Relaxed structures from a DFT study of these cases:
- a single Cu adatom on TiN(111), with a full layer of NH in the places of the next N
- a 2-atom Cu cluster on TiN(111), with a full layer of NH in the places of the next N
- a 3-atom Cu cluster on TiN(111), with a full layer of NH in the places of the next N
- a 4-atom Cu cluster on TiN(111), with a full layer of NH in the places of the next N
- a 5-atom Cu cluster on TiN(111), with a full layer of NH in the places of the next N
- a 6-atom Cu cluster on TiN(111), with a full layer of NH in the places of the next N

They can include metastable forms and reference structures, such as a clean host or a free molecule. Learned potentials proposed many of the starting structures, and made any amorphous part.

A slab (Cu2H12N48O12Ti48), relaxed in r2SCAN+rVV10 with the first 48 atoms held:
122
Lattice="10.3475 0 0 -5.1737 8.9612 0 0 0 28.9" pbc="T T F"
O 1.725 0 2
O 6.898 0 2
O -0.862 1.494 2
O 4.311 1.494 2
O 1.725 2.987 2
O 6.898 2.987 2
O -0.862 4.481 2
O 4.311 4.481 2
O -3.449 5.974 2
O 1.725 5.974 2
O -0.862 7.468 2
O 4.311 7.468 2
Ti 3.449 0 2.95
Ti 8.623 0 2.95
Ti 0.862 1.494 2.95
Ti 6.036 1.494 2.95
Ti -1.725 2.987 2.95
Ti 3.449 2.987 2.95
Ti 0.862 4.481 2.95
Ti 6.036 4.481 2.95
Ti -1.725 5.974 2.95
Ti 3.449 5.974 2.95
Ti -4.312 7.468 2.95
Ti 0.862 7.468 2.95
N 0 0 4.17
N 5.174 0 4.17
N 2.587 1.494 4.17
N 7.761 1.494 4.17
N 0 2.987 4.17
N 5.174 2.987 4.17
N -2.587 4.481 4.17
N 2.587 4.481 4.17
N 0 5.974 4.17
N 5.174 5.974 4.17
N -2.587 7.468 4.17
N 2.587 7.468 4.17
Ti 1.725 0 5.389
Ti 6.898 0 5.389
Ti -0.862 1.494 5.389
Ti 4.311 1.494 5.389
Ti 1.725 2.987 5.389
Ti 6.898 2.987 5.389
Ti -0.862 4.481 5.389
Ti 4.311 4.481 5.389
Ti -3.449 5.974 5.389
Ti 1.725 5.974 5.389
Ti -0.862 7.468 5.389
Ti 4.311 7.468 5.389
N 8.624 0.001 6.604
N 0.861 1.493 6.604
N 6.035 1.494 6.604
N -1.726 2.99 6.606
N 3.45 2.987 6.604
N 0.862 4.482 6.604
N 6.037 4.482 6.609
N -1.726 5.974 6.609
N 3.452 5.974 6.607
N -4.311 7.466 6.609
N 0.862 7.467 6.604
N -1.726 8.959 6.607
Ti -0.004 0.007 7.822
Ti 5.177 0 7.817
Ti 2.585 1.496 7.817
Ti 7.759 1.491 7.817
Ti 0.003 2.988 7.817
Ti 5.17 2.98 7.822
Ti -2.591 4.488 7.838
Ti 2.586 4.478 7.817
Ti 0.008 5.974 7.822
Ti 5.183 5.974 7.838
Ti -2.591 7.46 7.838
Ti 2.586 7.471 7.817
N 1.718 0 9.044
N 6.898 0 9.046
N -0.864 1.497 9.045
N 4.31 1.491 9.045
N 1.725 2.987 9.046
N 6.891 2.987 9.043
N -0.859 4.487 9.043
N 4.315 4.475 9.044
N 1.728 5.974 9.045
N -0.859 7.462 9.043
N 4.315 7.474 9.044
N -3.449 5.974 9.082
Ti 3.458 0.016 10.244
Ti -1.716 2.972 10.245
Ti 3.431 5.974 10.244
Ti 0.869 1.489 10.281
Ti 6.043 1.499 10.281
Ti 3.45 2.996 10.282
Ti 0.855 4.478 10.281
Ti 6.032 4.473 10.298
Ti -1.714 5.974 10.297
Ti -4.316 7.476 10.298
Ti 0.855 7.471 10.281
Ti 3.45 8.953 10.281
N 5.171 0.001 11.343
N 2.589 1.492 11.343
N 7.763 1.496 11.343
N -0.003 2.986 11.343
N 2.588 4.484 11.343
N 2.588 7.465 11.343
N -0.002 0.004 11.358
N 5.172 2.984 11.358
N -2.571 4.452 11.388
N 0.004 5.974 11.358
N 5.141 5.974 11.389
N -2.57 7.496 11.388
H -2.366 4.099 12.327
H 4.731 5.973 12.327
H -2.364 7.85 12.326
H 5.175 0.018 12.358
H 2.602 1.504 12.358
H 7.775 1.484 12.358
H 0 2.97 12.358
H 5.192 3.019 12.373
H 2.571 4.489 12.358
H -0.037 5.974 12.373
H 2.571 7.46 12.358
H -5.156 8.931 12.373
Cu -3.45 5.975 12.482
Cu -3.443 5.97 14.726

A slab (Cu2H12N48O12Ti48), relaxed in r2SCAN+rVV10 with the first 48 atoms held:
122
Lattice="10.3475 0 0 -5.1737 8.9612 0 0 0 28.9" pbc="T T F"
O 1.725 0 2
O 6.898 0 2
O -0.862 1.494 2
O 4.311 1.494 2
O 1.725 2.987 2
O 6.898 2.987 2
O -0.862 4.481 2
O 4.311 4.481 2
O -3.449 5.974 2
O 1.725 5.974 2
O -0.862 7.468 2
O 4.311 7.468 2
Ti 3.449 0 2.95
Ti 8.623 0 2.95
Ti 0.862 1.494 2.95
Ti 6.036 1.494 2.95
Ti -1.725 2.987 2.95
Ti 3.449 2.987 2.95
Ti 0.862 4.481 2.95
Ti 6.036 4.481 2.95
Ti -1.725 5.974 2.95
Ti 3.449 5.974 2.95
Ti -4.312 7.468 2.95
Ti 0.862 7.468 2.95
N 0 0 4.17
N 5.174 0 4.17
N 2.587 1.494 4.17
N 7.761 1.494 4.17
N 0 2.987 4.17
N 5.174 2.987 4.17
N -2.587 4.481 4.17
N 2.587 4.481 4.17
N 0 5.974 4.17
N 5.174 5.974 4.17
N -2.587 7.468 4.17
N 2.587 7.468 4.17
Ti 1.725 0 5.389
Ti 6.898 0 5.389
Ti -0.862 1.494 5.389
Ti 4.311 1.494 5.389
Ti 1.725 2.987 5.389
Ti 6.898 2.987 5.389
Ti -0.862 4.481 5.389
Ti 4.311 4.481 5.389
Ti -3.449 5.974 5.389
Ti 1.725 5.974 5.389
Ti -0.862 7.468 5.389
Ti 4.311 7.468 5.389
N 3.449 0.001 6.604
N 8.624 0.002 6.609
N 0.861 1.494 6.609
N 6.039 1.494 6.606
N -1.724 2.986 6.609
N 3.449 2.986 6.604
N 0.861 4.478 6.606
N 6.037 4.481 6.604
N -1.725 5.974 6.604
N 3.448 5.975 6.604
N -4.313 7.47 6.606
N 0.863 7.467 6.604
Ti -0.004 0.008 7.837
Ti 2.595 1.494 7.821
Ti 7.77 1.494 7.837
Ti -0.004 2.98 7.837
Ti 5.173 2.99 7.815
Ti -2.591 4.488 7.821
Ti 2.59 4.481 7.816
Ti -0.002 5.977 7.816
Ti 5.172 5.972 7.815
Ti -2.584 7.468 7.816
Ti 2.582 7.46 7.821
Ti -0.001 8.959 7.815
N 1.728 0.006 9.043
N 4.315 1.494 9.045
N 1.728 2.981 9.043
N 6.902 2.993 9.043
N -0.869 4.481 9.043
N 4.312 4.481 9.045
N -3.451 5.977 9.045
N 1.723 5.971 9.045
N -0.862 7.468 9.045
N 4.305 7.468 9.043
N 1.728 8.955 9.043
N -0.862 1.494 9.082
Ti 6.018 1.494 10.244
Ti 0.872 4.497 10.243
Ti -4.302 7.453 10.243
Ti 0.871 1.494 10.297
Ti -1.729 2.995 10.296
Ti 3.441 2.991 10.281
Ti 6.038 4.473 10.281
Ti -1.718 5.969 10.281
Ti 3.456 5.98 10.281
Ti 0.864 7.476 10.28
Ti -1.732 8.959 10.281
Ti 3.445 8.954 10.296
N 5.175 0.004 11.342
N 5.175 2.984 11.342
N 2.584 4.482 11.342
N 0.002 5.972 11.342
N 5.176 5.977 11.342
N -2.59 7.467 11.342
N 2.591 1.494 11.357
N 7.728 1.494 11.387
N 0.016 3.015 11.388
N -2.589 4.485 11.357
N 2.585 7.464 11.357
N -5.158 8.933 11.387
H 7.325 1.492 12.327
H 0.222 3.374 12.324
H 5.391 8.578 12.326
H 5.158 0.008 12.357
H 2.551 1.494 12.372
H 5.159 2.978 12.357
H -2.569 4.449 12.372
H 2.588 4.499 12.357
H 0.015 5.985 12.357
H 5.189 5.965 12.357
H -2.587 7.45 12.357
H 2.605 7.501 12.372
Cu -0.859 1.496 12.485
Cu 9.472 1.486 14.729

A slab (Cu2H12N48O12Ti48), relaxed in RPBE with the first 48 atoms held:
122
Lattice="10.3475 0 0 -5.1737 8.9612 0 0 0 28.9" pbc="T T F"
O 1.725 0 2
O 6.898 0 2
O -0.862 1.494 2
O 4.311 1.494 2
O 1.725 2.987 2
O 6.898 2.987 2
O -0.862 4.481 2
O 4.311 4.481 2
O -3.449 5.974 2
O 1.725 5.974 2
O -0.862 7.468 2
O 4.311 7.468 2
Ti 3.449 0 2.95
Ti 8.623 0 2.95
Ti 0.862 1.494 2.95
Ti 6.036 1.494 2.95
Ti -1.725 2.987 2.95
Ti 3.449 2.987 2.95
Ti 0.862 4.481 2.95
Ti 6.036 4.481 2.95
Ti -1.725 5.974 2.95
Ti 3.449 5.974 2.95
Ti -4.312 7.468 2.95
Ti 0.862 7.468 2.95
N 0 0 4.17
N 5.174 0 4.17
N 2.587 1.494 4.17
N 7.761 1.494 4.17
N 0 2.987 4.17
N 5.174 2.987 4.17
N -2.587 4.481 4.17
N 2.587 4.481 4.17
N 0 5.974 4.17
N 5.174 5.974 4.17
N -2.587 7.468 4.17
N 2.587 7.468 4.17
Ti 1.725 0 5.389
Ti 6.898 0 5.389
Ti -0.862 1.494 5.389
Ti 4.311 1.494 5.389
Ti 1.725 2.987 5.389
Ti 6.898 2.987 5.389
Ti -0.862 4.481 5.389
Ti 4.311 4.481 5.389
Ti -3.449 5.974 5.389
Ti 1.725 5.974 5.389
Ti -0.862 7.468 5.389
Ti 4.311 7.468 5.389
N 8.626 0 6.637
N 0.86 1.498 6.637
N 6.025 1.484 6.643
N 3.447 2.984 6.637
N 8.616 2.989 6.635
N 0.865 4.488 6.635
N 6.032 4.479 6.643
N 3.463 5.978 6.643
N 0.866 7.47 6.643
N -1.726 5.977 6.65
N -4.303 7.469 6.651
N -1.73 8.955 6.651
Ti 0.002 0.007 7.892
Ti 2.579 1.495 7.892
Ti 7.752 1.49 7.866
Ti -0.01 3.004 7.865
Ti 5.168 2.978 7.882
Ti 2.594 4.486 7.867
Ti 7.737 4.478 7.889
Ti 0.015 5.994 7.889
Ti 5.208 5.979 7.919
Ti -2.581 7.457 7.938
Ti 2.598 7.469 7.882
Ti -0.022 8.935 7.919
N 1.725 0 9.143
N 4.298 1.484 9.126
N 9.478 1.497 9.104
N 1.725 2.996 9.104
N 6.885 2.984 9.118
N -0.861 4.478 9.099
N 4.329 4.482 9.118
N 1.734 5.984 9.118
N 4.326 7.475 9.126
N 1.715 8.947 9.117
N -3.437 5.973 9.179
N -0.868 7.457 9.179
Ti 0.852 1.513 10.349
Ti 6.033 1.501 10.334
Ti 8.624 2.939 10.321
Ti 0.903 4.456 10.322
Ti -1.656 5.855 10.285
Ti 3.445 5.981 10.334
Ti 3.421 0.05 10.404
Ti 3.459 3.001 10.354
Ti 6.035 4.467 10.407
Ti -4.34 7.517 10.404
Ti 0.875 7.462 10.407
Ti 3.433 8.96 10.354
N 10.288 0.051 11.47
N 7.751 1.492 11.458
N 2.573 1.571 11.47
N -0.004 2.994 11.451
N 5.169 2.979 11.479
N 2.593 4.488 11.458
N 2.596 7.468 11.479
N 5.199 0.028 11.553
N 7.779 4.419 11.57
N 0.044 5.928 11.57
N 5.137 5.966 11.553
N -2.826 7.882 11.948
H -2.242 3.942 12.416
H 0.295 5.406 12.416
Cu -3.258 6.059 12.389
Cu -1.031 7.345 12.389
H 10.23 0.074 12.489
H 5.425 0.397 12.481
H 7.761 1.479 12.479
H 2.582 1.633 12.488
H 0.022 2.949 12.471
H 5.167 2.978 12.499
H 2.6 4.473 12.479
H 4.704 5.957 12.481
H 2.596 7.47 12.499
H -3.221 8.568 12.591

A slab (Cu2H12N48O12Ti48), relaxed in PBEsol with the first 48 atoms held:
122
Lattice="10.3475 0 0 -5.1737 8.9612 0 0 0 28.9" pbc="T T F"
O 1.725 0 2
O 6.898 0 2
O -0.862 1.494 2
O 4.311 1.494 2
O 1.725 2.987 2
O 6.898 2.987 2
O -0.862 4.481 2
O 4.311 4.481 2
O -3.449 5.974 2
O 1.725 5.974 2
O -0.862 7.468 2
O 4.311 7.468 2
Ti 3.449 0 2.95
Ti 8.623 0 2.95
Ti 0.862 1.494 2.95
Ti 6.036 1.494 2.95
Ti -1.725 2.987 2.95
Ti 3.449 2.987 2.95
Ti 0.862 4.481 2.95
Ti 6.036 4.481 2.95
Ti -1.725 5.974 2.95
Ti 3.449 5.974 2.95
Ti -4.312 7.468 2.95
Ti 0.862 7.468 2.95
N 0 0 4.17
N 5.174 0 4.17
N 2.587 1.494 4.17
N 7.761 1.494 4.17
N 0 2.987 4.17
N 5.174 2.987 4.17
N -2.587 4.481 4.17
N 2.587 4.481 4.17
N 0 5.974 4.17
N 5.174 5.974 4.17
N -2.587 7.468 4.17
N 2.587 7.468 4.17
Ti 1.725 0 5.389
Ti 6.898 0 5.389
Ti -0.862 1.494 5.389
Ti 4.311 1.494 5.389
Ti 1.725 2.987 5.389
Ti 6.898 2.987 5.389
Ti -0.862 4.481 5.389
Ti 4.311 4.481 5.389
Ti -3.449 5.974 5.389
Ti 1.725 5.974 5.389
Ti -0.862 7.468 5.389
Ti 4.311 7.468 5.389
N 8.625 0 6.591
N 0.86 1.497 6.591
N 6.026 1.484 6.597
N 3.448 2.985 6.591
N 8.617 2.988 6.589
N 0.865 4.486 6.589
N 6.031 4.479 6.597
N -1.726 5.977 6.604
N 3.462 5.979 6.597
N -4.304 7.469 6.605
N 0.866 7.471 6.597
N -1.729 8.956 6.605
Ti 0.001 0.009 7.813
Ti 2.579 1.497 7.813
Ti 7.753 1.489 7.793
Ti -0.007 3 7.792
Ti 5.168 2.98 7.807
Ti 2.595 4.486 7.793
Ti 7.737 4.474 7.808
Ti 0.018 5.991 7.808
Ti 5.202 5.979 7.839
Ti 2.596 7.469 7.807
Ti -0.018 8.939 7.839
Ti -2.581 7.458 7.856
N 1.722 0.004 9.03
N 4.3 1.49 9.019
N 9.477 1.498 9.003
N 1.725 2.997 9.003
N 6.884 2.982 9.014
N -0.857 4.473 8.99
N 4.328 4.482 9.015
N 1.737 5.984 9.014
N 4.321 7.476 9.019
N 1.715 8.948 9.015
N -3.438 5.973 9.063
N -0.866 7.458 9.063
Ti -1.653 5.851 10.133
Ti 8.607 0 10.219
Ti 3.42 0.061 10.249
Ti 0.851 1.513 10.215
Ti 6.033 1.499 10.202
Ti 8.623 2.941 10.188
Ti 3.458 3.001 10.219
Ti 0.903 4.457 10.188
Ti 3.446 5.98 10.202
Ti 5.998 7.523 10.249
Ti 6.031 4.463 10.262
Ti 0.88 7.463 10.262
N 10.296 0.047 11.312
N 7.751 1.494 11.302
N 2.572 1.562 11.312
N -0.006 2.999 11.295
N 5.169 2.978 11.32
N 2.592 4.489 11.302
N 2.597 7.468 11.319
N 5.19 0.02 11.389
N 7.781 4.432 11.398
N 0.033 5.932 11.398
N 5.149 5.97 11.389
N -2.814 7.862 11.739
Cu -3.27 6.065 12.117
Cu -1.03 7.359 12.117
H -2.219 3.953 12.24
H 0.272 5.392 12.24
H 10.239 0.053 12.334
H 5.417 0.412 12.312
H 7.768 1.481 12.326
H 2.595 1.614 12.334
H 0.03 2.936 12.317
H 5.176 2.996 12.343
H 2.595 4.468 12.326
H 4.695 5.969 12.311
H 2.576 7.47 12.342
H -3.215 8.556 12.378

A slab (Cu2H12N48O12Ti48), relaxed in RPBE with the first 48 atoms held:
122
Lattice="10.3475 0 0 -5.1737 8.9612 0 0 0 28.9" pbc="T T F"
O 1.725 0 2
O 6.898 0 2
O -0.862 1.494 2
O 4.311 1.494 2
O 1.725 2.987 2
O 6.898 2.987 2
O -0.862 4.481 2
O 4.311 4.481 2
O -3.449 5.974 2
O 1.725 5.974 2
O -0.862 7.468 2
O 4.311 7.468 2
Ti 3.449 0 2.95
Ti 8.623 0 2.95
Ti 0.862 1.494 2.95
Ti 6.036 1.494 2.95
Ti -1.725 2.987 2.95
Ti 3.449 2.987 2.95
Ti 0.862 4.481 2.95
Ti 6.036 4.481 2.95
Ti -1.725 5.974 2.95
Ti 3.449 5.974 2.95
Ti -4.312 7.468 2.95
Ti 0.862 7.468 2.95
N 0 0 4.17
N 5.174 0 4.17
N 2.587 1.494 4.17
N 7.761 1.494 4.17
N 0 2.987 4.17
N 5.174 2.987 4.17
N -2.587 4.481 4.17
N 2.587 4.481 4.17
N 0 5.974 4.17
N 5.174 5.974 4.17
N -2.587 7.468 4.17
N 2.587 7.468 4.17
Ti 1.725 0 5.389
Ti 6.898 0 5.389
Ti -0.862 1.494 5.389
Ti 4.311 1.494 5.389
Ti 1.725 2.987 5.389
Ti 6.898 2.987 5.389
Ti -0.862 4.481 5.389
Ti 4.311 4.481 5.389
Ti -3.449 5.974 5.389
Ti 1.725 5.974 5.389
Ti -0.862 7.468 5.389
Ti 4.311 7.468 5.389
N 3.449 0.002 6.637
N 8.624 0.002 6.643
N 0.86 1.494 6.643
N 6.04 1.494 6.64
N -1.723 2.985 6.643
N 3.449 2.986 6.637
N 0.86 4.477 6.64
N 6.037 4.481 6.637
N -1.726 5.973 6.637
N 3.448 5.975 6.637
N -4.313 7.471 6.64
N 0.864 7.467 6.637
Ti -0.005 0.009 7.899
Ti 2.594 1.494 7.88
Ti 7.771 1.494 7.899
Ti -0.005 2.978 7.9
Ti 5.173 2.989 7.872
Ti -2.591 4.487 7.88
Ti 2.589 4.481 7.872
Ti -0.001 5.977 7.872
Ti 5.173 5.972 7.872
Ti -2.584 7.468 7.872
Ti 2.583 7.461 7.88
Ti -0.001 8.959 7.872
N 1.726 0.007 9.12
N 4.314 1.494 9.118
N 1.726 2.981 9.12
N 6.903 2.992 9.12
N -0.869 4.479 9.12
N 4.312 4.481 9.118
N -3.451 5.977 9.118
N 1.723 5.972 9.118
N -0.862 7.468 9.118
N 4.305 7.47 9.12
N 1.729 8.957 9.12
N -0.862 1.494 9.165
Ti 6.014 1.494 10.336
Ti 0.873 4.5 10.335
Ti -4.3 7.449 10.335
Ti 0.868 1.494 10.406
Ti -1.728 2.992 10.406
Ti 3.44 2.991 10.372
Ti 6.037 4.471 10.371
Ti -1.716 5.968 10.372
Ti 3.457 5.981 10.372
Ti 0.864 7.478 10.371
Ti -1.734 8.957 10.371
Ti 3.446 8.956 10.405
N 5.172 0.003 11.462
N 2.593 1.494 11.479
N 7.724 1.494 11.518
N 0.018 3.019 11.519
N 5.172 2.985 11.462
N -2.59 4.486 11.479
N 2.586 4.484 11.462
N 0.003 5.975 11.462
N 5.177 5.974 11.462
N -2.588 7.465 11.462
N 2.584 7.462 11.479
N -5.156 8.93 11.519
H 5.153 0.004 12.482
H 2.576 1.494 12.5
H 7.3 1.493 12.454
H 5.153 2.984 12.482
H 0.232 3.391 12.453
H -2.581 4.471 12.5
H 2.594 4.501 12.482
H 0.014 5.991 12.482
H 5.188 5.958 12.482
H -2.58 7.448 12.482
H 2.592 7.478 12.5
H 5.404 8.56 12.454
Cu -0.86 1.495 12.711
Cu 9.48 1.491 15.033

A slab (Cu2H12N48O12Ti48), relaxed in PBEsol with the first 48 atoms held:
122
Lattice="10.3475 0 0 -5.1737 8.9612 0 0 0 28.9" pbc="T T F"
O 1.725 0 2
O 6.898 0 2
O -0.862 1.494 2
O 4.311 1.494 2
O 1.725 2.987 2
O 6.898 2.987 2
O -0.862 4.481 2
O 4.311 4.481 2
O -3.449 5.974 2
O 1.725 5.974 2
O -0.862 7.468 2
O 4.311 7.468 2
Ti 3.449 0 2.95
Ti 8.623 0 2.95
Ti 0.862 1.494 2.95
Ti 6.036 1.494 2.95
Ti -1.725 2.987 2.95
Ti 3.449 2.987 2.95
Ti 0.862 4.481 2.95
Ti 6.036 4.481 2.95
Ti -1.725 5.974 2.95
Ti 3.449 5.974 2.95
Ti -4.312 7.468 2.95
Ti 0.862 7.468 2.95
N 0 0 4.17
N 5.174 0 4.17
N 2.587 1.494 4.17
N 7.761 1.494 4.17
N 0 2.987 4.17
N 5.174 2.987 4.17
N -2.587 4.481 4.17
N 2.587 4.481 4.17
N 0 5.974 4.17
N 5.174 5.974 4.17
N -2.587 7.468 4.17
N 2.587 7.468 4.17
Ti 1.725 0 5.389
Ti 6.898 0 5.389
Ti -0.862 1.494 5.389
Ti 4.311 1.494 5.389
Ti 1.725 2.987 5.389
Ti 6.898 2.987 5.389
Ti -0.862 4.481 5.389
Ti 4.311 4.481 5.389
Ti -3.449 5.974 5.389
Ti 1.725 5.974 5.389
Ti -0.862 7.468 5.389
Ti 4.311 7.468 5.389
N 3.449 0.001 6.59
N 8.623 0.001 6.596
N 0.861 1.494 6.596
N 6.039 1.494 6.593
N -1.724 2.986 6.596
N 3.449 2.986 6.59
N 0.861 4.478 6.593
N 6.037 4.481 6.59
N -1.725 5.973 6.59
N 3.449 5.975 6.59
N -4.313 7.471 6.593
N 0.863 7.468 6.59
Ti -0.004 0.008 7.815
Ti 2.595 1.494 7.8
Ti 7.769 1.494 7.815
Ti -0.004 2.98 7.815
Ti 5.173 2.99 7.795
Ti -2.591 4.487 7.8
Ti 2.59 4.48 7.795
Ti -0.002 5.977 7.795
Ti 5.172 5.972 7.795
Ti -2.583 7.468 7.795
Ti 2.583 7.461 7.8
Ti -0.001 8.958 7.795
N 1.727 0.007 9.011
N -0.862 1.494 9.049
N 4.315 1.494 9.012
N 1.727 2.981 9.011
N 6.902 2.993 9.011
N -0.869 4.48 9.011
N 4.311 4.481 9.012
N -3.451 5.977 9.012
N 1.723 5.971 9.012
N -0.862 7.468 9.012
N 4.305 7.469 9.011
N 1.729 8.956 9.011
Ti 6.016 1.494 10.199
Ti 3.442 2.991 10.233
Ti 0.872 4.498 10.199
Ti 6.037 4.473 10.232
Ti -1.718 5.97 10.233
Ti 3.456 5.979 10.233
Ti -4.302 7.451 10.199
Ti 0.863 7.476 10.232
Ti -1.732 8.958 10.232
Ti 0.873 1.494 10.253
Ti -1.73 2.996 10.253
Ti 3.444 8.952 10.252
N 5.174 0.003 11.298
N 2.592 1.494 11.313
N 5.174 2.985 11.299
N -2.589 4.485 11.313
N 2.584 4.482 11.299
N 0.002 5.973 11.299
N 5.176 5.976 11.299
N -2.589 7.467 11.298
N 2.585 7.464 11.313
N 7.721 1.494 11.352
N 0.02 3.022 11.353
N -5.154 8.927 11.352
H 5.153 0.007 12.322
H 2.543 1.494 12.336
H 7.306 1.493 12.299
H 5.154 2.981 12.322
H 0.23 3.387 12.297
H -2.565 4.442 12.336
H 2.592 4.502 12.322
H 0.016 5.99 12.322
H 5.19 5.959 12.322
H -2.582 7.447 12.322
H 2.61 7.507 12.336
H 5.401 8.563 12.297
Cu -0.86 1.495 12.355
Cu 9.475 1.487 14.612

A slab (Cu3H12N48O12Ti48), relaxed in r2SCAN+rVV10 with the first 48 atoms held:
123
Lattice="10.3475 0 0 -5.1737 8.9612 0 0 0 28.9" pbc="T T F"
O 1.725 0 2
O 6.898 0 2
O -0.862 1.494 2
O 4.311 1.494 2
O 1.725 2.987 2
O 6.898 2.987 2
O -0.862 4.481 2
O 4.311 4.481 2
O -3.449 5.974 2
O 1.725 5.974 2
O -0.862 7.468 2
O 4.311 7.468 2
Ti 3.449 0 2.95
Ti 8.623 0 2.95
Ti 0.862 1.494 2.95
Ti 6.036 1.494 2.95
Ti -1.725 2.987 2.95
Ti 3.449 2.987 2.95
Ti 0.862 4.481 2.95
Ti 6.036 4.481 2.95
Ti -1.725 5.974 2.95
Ti 3.449 5.974 2.95
Ti -4.312 7.468 2.95
Ti 0.862 7.468 2.95
N 0 0 4.17
N 5.174 0 4.17
N 2.587 1.494 4.17
N 7.761 1.494 4.17
N 0 2.987 4.17
N 5.174 2.987 4.17
N -2.587 4.481 4.17
N 2.587 4.481 4.17
N 0 5.974 4.17
N 5.174 5.974 4.17
N -2.587 7.468 4.17
N 2.587 7.468 4.17
Ti 1.725 0 5.389
Ti 6.898 0 5.389
Ti -0.862 1.494 5.389
Ti 4.311 1.494 5.389
Ti 1.725 2.987 5.389
Ti 6.898 2.987 5.389
Ti -0.862 4.481 5.389
Ti 4.311 4.481 5.389
Ti -3.449 5.974 5.389
Ti 1.725 5.974 5.389
Ti -0.862 7.468 5.389
Ti 4.311 7.468 5.389
N 3.45 0.002 6.604
N 0.864 1.492 6.607
N 6.037 1.493 6.604
N -1.722 2.984 6.602
N 3.448 2.987 6.605
N 0.862 4.479 6.605
N 6.035 4.48 6.601
N -1.724 5.974 6.6
N 3.446 5.974 6.605
N -4.313 7.469 6.601
N 0.863 7.468 6.605
N 3.45 8.96 6.607
Ti 5.178 0.004 7.817
Ti 2.591 1.495 7.819
Ti 7.764 1.493 7.82
Ti -0.002 2.982 7.821
Ti 5.172 2.985 7.811
Ti -2.584 4.476 7.8
Ti 2.583 4.478 7.821
Ti -0.001 5.973 7.81
Ti 5.17 5.977 7.808
Ti -2.589 7.469 7.807
Ti 2.583 7.465 7.819
Ti -5.171 8.956 7.823
N 6.897 0.002 9.049
N 4.312 1.494 9.047
N 6.899 2.982 9.035
N -0.859 4.478 9.037
N 4.308 4.48 9.035
N -3.449 5.976 9.023
N 1.726 5.974 9.047
N -0.86 7.469 9.03
N 4.314 7.468 9.048
N -3.451 8.96 9.046
N -0.863 1.495 9.05
N 1.724 2.99 9.051
Ti 6.041 4.481 10.242
Ti 8.62 0.009 10.288
Ti 0.86 1.504 10.288
Ti 6.022 1.492 10.3
Ti -1.732 2.999 10.29
Ti 3.459 2.988 10.296
Ti 0.869 4.496 10.302
Ti -1.726 5.97 10.254
Ti 3.47 5.981 10.292
Ti -4.306 7.466 10.304
Ti 0.859 7.461 10.287
Ti -1.735 8.95 10.277
N 0 0.003 11.344
N 2.586 1.492 11.341
N 7.757 1.499 11.348
N -0.001 2.992 11.346
N 5.177 2.994 11.338
N 7.756 4.483 11.317
N -0.007 5.979 11.333
N 5.184 5.968 11.329
N -2.585 7.458 11.328
N 2.587 7.47 11.342
N -0.008 8.95 11.345
N 2.597 4.484 11.35
H 7.66 4.554 12.348
H 2.61 1.458 12.356
H 7.736 1.536 12.364
H -0.03 3.03 12.361
H 5.268 3.147 12.357
H 2.626 4.504 12.367
H 5.29 5.836 12.356
H -0.173 6.027 12.359
H -2.469 7.355 12.358
H 2.58 7.447 12.358
H -5.151 8.921 12.359
H -0.065 8.905 12.364
Cu -2.936 5.777 14.121
Cu 5.518 4.544 14.183
Cu -1.01 6.963 14.166
